Relaxed point defects in Si3N4 (P31c)

Each is one defect in a periodic cell, named by the atoms that it adds and removes. Nearby atoms may have rearranged, and its site needn't be the most stable one. Unless it was free, the lattice is the bulk crystal's, which may come from another functional.

One interstitial C atom (CN48Si36), relaxed in r2SCAN with the lattice free:
85
Lattice="3.8948 -6.7125 -5.6349 -7.877 -0.038 -5.6498 3.9487 6.7301 -5.6186" pbc="T T T"
N 0.016 -0.002 -15.284
N -1.233 -2.614 -12.586
N 2.912 0.294 -12.591
Si 0.272 -1.732 -12.494
N -1.658 2.332 -12.542
N 0.038 -0.018 -12.421
Si -1.581 0.594 -12.405
Si 1.362 1.098 -12.442
Si 3.841 -0.575 -11.414
Si -2.38 -2.892 -11.3
Si -1.351 3.457 -11.262
N -2.75 -4.581 -11.086
N 1.163 -2.204 -11.101
N 5.483 -0.058 -11.135
N -2.532 -0.026 -11.088
N -2.648 4.601 -11.072
N 1.212 2.102 -11.041
C 3.26 -0.125 -9.755
N 2.727 -4.088 -9.748
N -1.748 -2.327 -9.749
Si 0.865 -1.294 -9.667
N -4.987 -0.315 -9.745
N -0.24 0.013 -9.655
N -1.179 2.633 -9.732
N 2.234 4.408 -9.737
Si -3.628 -5.024 -9.645
Si -1.815 -0.576 -9.629
Si 6.25 -0.541 -9.644
Si 0.287 1.681 -9.612
Si -2.562 5.59 -9.647
N 2.119 -0.308 -9.257
N -0.045 -4.525 -8.814
N -3.94 2.236 -8.767
N 4.006 2.375 -8.681
Si -0.239 -6.2 -8.505
Si 1.534 -3.885 -8.481
Si -1.385 -3.469 -8.458
Si -2.348 2.876 -8.471
Si -5.313 3.26 -8.48
Si -4.197 0.551 -8.449
Si 5.6 2.979 -8.421
Si 2.567 3.304 -8.436
N -2.675 -4.632 -8.256
N 0.999 -2.261 -8.263
Si 3.929 0.711 -8.326
N -2.71 4.568 -8.266
N -2.568 0.002 -8.214
N 5.538 0.116 -8.204
N 1.261 2.155 -8.248
Si 2.316 -6.123 -6.869
N 2.21 -4.385 -6.943
N -1.222 -2.662 -6.901
N -4.981 0.304 -6.913
N 2.982 0.429 -6.874
Si 1.364 1.103 -6.861
N -1.705 2.302 -6.944
N 2.781 4.137 -6.909
Si 0.259 -1.738 -6.795
N 0 -0.015 -6.842
Si -1.65 0.568 -6.834
Si -6.52 1.109 -6.834
Si 4.282 5.046 -6.805
N 0.027 4.437 -5.996
N -3.932 -2.257 -5.949
N 3.916 -2.199 -5.948
Si 2.563 -3.252 -5.655
Si -4.138 -0.563 -5.66
Si -1.367 3.434 -5.657
Si -2.369 -2.93 -5.629
Si 3.704 -0.498 -5.634
Si 1.62 3.814 -5.648
N 1.271 -2.095 -5.441
N -2.481 -0.036 -5.447
N 1.229 2.124 -5.445
N 2.769 -4.061 -4.106
N -4.955 -0.352 -4.126
N 2.221 4.426 -4.106
Si 1.348 -1.091 -4.007
Si -1.635 -0.584 -4.03
N 0.001 0.006 -4.019
Si 0.329 1.713 -4.017
N 1.275 -2.073 -2.596
N -2.457 0.038 -2.644
N 1.288 2.122 -2.63
N 0.047 0.024 -1.215
